Relaxed surfaces of Ca2RhZn3 (R-3m)

Miller indices refer to the conventional cell with roughly a = 5.4 Å, c = 13.5 Å. A slab's termination, or an adsorbate's site, needn't be the most stable one. Unless it was free, the lattice is the bulk crystal's, which may come from another functional.

A (10-11) slab with N added as an adsorbate (8 Ca, 1 N, 4 Rh and 12 Zn atoms), relaxed in RPBE with the first 15 atoms held:
25
Lattice="5.5378 0 0 -0.0122 9.5847 0 0 0 24.0549" pbc="T T F"
Zn 1.151 8.869 6.51
Ca 3.952 7.019 6.711
Ca 1.456 2.567 6.816
Zn 2.818 0.038 8.451
Zn 4.155 2.462 8.47
Zn 5.439 4.785 8.471
Zn 1.331 7.118 8.466
Rh 5.492 0.092 8.622
Rh 2.723 4.784 8.641
Ca 4.166 7.186 10.146
Ca 1.419 2.369 10.168
Zn 4.162 0.815 10.799
Zn 1.364 5.577 10.756
Ca 4.106 4.023 11.387
Ca 1.347 8.791 11.409
Rh 2.812 1.575 12.791
Rh 5.51 6.309 12.88
Zn 0.052 1.669 13.044
Zn 4.185 8.857 13.102
Zn 2.669 6.366 13.194
Zn 1.154 4.018 13.329
N 1.616 2.375 14.527
Ca 3.642 3.45 14.894
Ca 1.624 0.062 14.991
Zn 4.491 7.169 15.057

A (10-11) slab (8 Ca, 4 Rh and 12 Zn atoms), relaxed in RPBE with the first 15 atoms held:
24
Lattice="5.5378 0 0 -0.0122 9.5847 0 0 0 24.0549" pbc="T T F"
Zn 1.151 8.869 6.51
Ca 3.952 7.019 6.711
Ca 1.456 2.567 6.816
Zn 2.818 0.038 8.451
Zn 4.155 2.462 8.47
Zn 5.439 4.785 8.471
Zn 1.331 7.118 8.466
Rh 5.492 0.092 8.622
Rh 2.723 4.784 8.641
Ca 4.166 7.186 10.146
Ca 1.419 2.369 10.168
Zn 4.162 0.815 10.799
Zn 1.364 5.577 10.756
Ca 4.106 4.023 11.387
Ca 1.347 8.791 11.409
Rh 2.807 1.617 12.915
Rh 0.033 6.297 12.931
Zn 0.092 1.612 13.086
Zn 1.375 3.936 13.086
Zn 2.712 6.365 13.104
Zn 4.182 8.863 13.085
Ca 4.079 3.842 14.738
Ca 1.571 8.972 14.846
Zn 4.373 7.121 15.046

A (10-17) slab (24 Ca, 12 Rh and 36 Zn atoms), relaxed in r2SCAN+rVV10:
72
Lattice="5.3548 0 0 0 23.3798 0 0 0 25.5489" pbc="T T F"
Ca 2.677 7.684 7.603
Ca 0 19.397 7.596
Zn 2.677 2.484 7.873
Ca 2.677 22.567 8.117
Ca 0 10.754 8.248
Zn 1.337 4.637 8.521
Zn 4.017 4.637 8.521
Zn 1.299 16.251 8.55
Zn 4.056 16.251 8.55
Rh 2.677 10.264 8.839
Ca 0 1.588 8.895
Ca 2.677 13.345 8.87
Rh 0 21.909 8.868
Zn 0 6.713 9.267
Zn 2.677 18.363 9.261
Rh 0 14.769 10.204
Zn 1.386 20.428 10.247
Zn 3.969 20.428 10.247
Rh 2.677 3.123 10.291
Zn 1.309 8.722 10.257
Zn 4.046 8.722 10.257
Ca 2.677 6.112 10.834
Ca 0 17.808 10.817
Zn 2.677 11.114 11.103
Zn 0 22.809 11.139
Ca 0 4.259 11.207
Ca 2.677 15.921 11.184
Zn 1.324 13.24 11.832
Zn 4.031 13.24 11.832
Zn 1.348 1.569 11.882
Zn 4.007 1.569 11.882
Rh 0 7.341 12.005
Rh 2.677 19.03 11.954
Ca 0 10.509 12.412
Ca 2.677 22.204 12.4
Zn 0 15.379 12.73
Zn 2.677 3.708 12.819
Ca 2.677 8.578 13.137
Ca 0 20.263 13.149
Rh 2.677 11.746 13.544
Rh 0 0.057 13.595
Zn 1.353 5.847 13.717
Zn 4.002 5.847 13.717
Zn 1.33 17.518 13.667
Zn 4.025 17.518 13.667
Ca 2.677 14.828 14.342
Ca 0 3.167 14.364
Zn 0 7.973 14.446
Zn 2.677 19.658 14.409
Ca 2.677 1.279 14.732
Ca 0 12.975 14.714
Rh 2.677 4.318 15.344
Zn 1.368 10.366 15.291
Zn 3.986 10.366 15.291
Rh 0 15.964 15.258
Zn 1.291 22.039 15.302
Zn 4.063 22.039 15.302
Zn 0 0.724 16.288
Zn 2.677 12.374 16.282
Ca 0 5.742 16.679
Rh 0 8.824 16.71
Ca 2.677 17.499 16.654
Rh 2.677 20.558 16.681
Zn 1.378 2.836 16.998
Zn 3.977 2.836 16.998
Zn 1.34 14.45 17.028
Zn 4.015 14.45 17.028
Ca 2.677 8.333 17.301
Ca 0 19.9 17.432
Zn 0 16.604 17.675
Ca 0 11.403 17.946
Ca 2.677 23.07 17.952

A (10-14) slab (10 Ca, 5 Rh and 15 Zn atoms), relaxed in r2SCAN+rVV10:
30
Lattice="5.3548 0 0 0 7.6026 0 0 0 28.5697" pbc="T T F"
Ca 5.265 5.049 7.505
Zn 5.267 1.499 7.597
Ca 2.588 0.468 8.942
Zn 2.588 3.645 9.007
Rh 5.265 7.278 9.224
Ca 5.265 2.602 10.288
Zn 1.274 5.462 10.29
Zn 3.902 5.462 10.29
Rh 2.588 3.718 11.671
Zn 5.265 7.545 11.698
Ca 2.587 6.724 12.814
Ca 5.265 4.727 12.913
Zn 1.266 1.87 13.008
Zn 3.91 1.87 13.008
Rh 5.265 0 14.285
Zn 2.588 3.801 14.285
Zn 1.266 5.732 15.562
Zn 3.91 5.732 15.562
Ca 5.265 2.875 15.657
Ca 2.587 0.878 15.756
Zn 5.265 0.058 16.872
Rh 2.588 3.885 16.898
Zn 1.274 2.141 18.28
Zn 3.902 2.141 18.28
Ca 5.265 5 18.282
Rh 5.265 0.324 19.346
Zn 2.588 3.957 19.563
Ca 2.588 7.135 19.628
Zn 5.267 6.104 20.973
Ca 5.265 2.554 21.065

A (11-23) slab (10 Ca, 5 Rh and 15 Zn atoms), relaxed in r2SCAN+rVV10 with the first 11 atoms held:
30
Lattice="5.3968 0 0 2.6566 8.8863 0 0 0 25.595" pbc="T T F"
Rh 2.74 0.794 10.946
Zn 5.439 0.794 10.946
Zn 6.767 5.237 10.946
Ca 4.049 3.63 11.213
Zn 6.767 7.657 12.091
Ca 1.431 2.799 12.969
Zn 4.11 1.191 13.236
Rh 2.74 5.634 13.236
Zn 5.439 5.634 13.236
Ca 4.049 8.47 13.504
Zn 4.11 3.611 14.382
Zn 4.083 6.702 7.762
Ca 4.233 2.39 7.998
Zn 1.376 0.408 8.742
Zn 2.603 4.848 8.718
Ca 6.706 7.723 8.738
Rh 5.349 4.885 8.9
Zn 1.409 2.758 9.709
Ca 4.087 6.872 10.71
Ca 6.811 7.686 15.261
Rh 5.473 1.59 15.54
Zn 4.082 5.981 15.452
Zn 2.873 1.633 15.581
Ca 1.402 4.382 15.846
Zn 4.068 8.489 16.687
Rh 5.487 6.515 17.453
Zn 1.429 1.934 17.694
Zn 2.701 6.467 17.712
Ca 4.271 3.838 18.006
Ca 4.021 0.195 18.365

A (01-15) slab (20 Ca, 10 Rh and 30 Zn atoms), relaxed in r2SCAN+rVV10:
60
Lattice="9.2991 0 0 -3.0835 10.2562 0 0 0 26.5376" pbc="T T F"
Zn 2.636 3.59 7.725
Ca 7.151 2.213 7.989
Ca 5.587 7.202 8.005
Ca 4.031 1.02 8.64
Ca 2.347 6.497 8.643
Zn 0.964 1.695 8.74
Zn 0.158 4.261 8.758
Zn -0.729 6.768 8.841
Zn -1.455 9.311 8.825
Rh 4.743 4.223 8.882
Rh 3.372 9.394 9.036
Zn 7.085 4.896 9.721
Zn 5.623 10.12 9.727
Ca 2.51 3.557 10.634
Ca 0.932 8.666 10.674
Zn 5.552 3.016 10.948
Rh 1.699 0.497 10.995
Zn 6.282 0.593 11.006
Rh 0.134 5.645 11.009
Zn 4.748 5.666 10.954
Zn 4.013 8.093 11.01
Ca -0.633 2.614 11.211
Ca -2.204 7.722 11.251
Zn 3.985 1.217 12.141
Zn 2.446 6.313 12.156
Ca 7.079 4.918 12.895
Ca 5.537 10.059 12.889
Zn 1.664 1.904 13.261
Rh 6.309 1.905 13.27
Zn 0.892 4.462 13.269
Zn 0.121 7.02 13.277
Rh 4.775 7.019 13.267
Zn -0.65 9.59 13.269
Ca 4.004 4.006 13.643
Ca 2.463 9.121 13.649
Zn -0.662 2.611 14.381
Zn -2.201 7.707 14.396
Ca 3.988 1.202 15.287
Ca 2.417 6.31 15.326
Zn 7.07 0.831 15.528
Rh 1.65 3.279 15.528
Zn 4.801 8.331 15.531
Rh 0.085 8.427 15.542
Zn 6.335 3.258 15.584
Zn 5.531 5.908 15.589
Ca 0.852 0.257 15.864
Ca -0.726 5.367 15.903
Zn 3.998 4.028 16.816
Zn 2.377 9.06 16.81
Rh 4.628 9.787 17.501
Zn 2.513 2.156 17.697
Rh 6.34 4.701 17.656
Zn 0.156 9.869 17.713
Zn 1.626 4.663 17.78
Zn 0.821 7.229 17.797
Ca -0.563 2.427 17.895
Ca -2.247 7.904 17.897
Ca 5.496 1.722 18.532
Ca 3.932 6.711 18.548
Zn -0.852 5.334 18.812
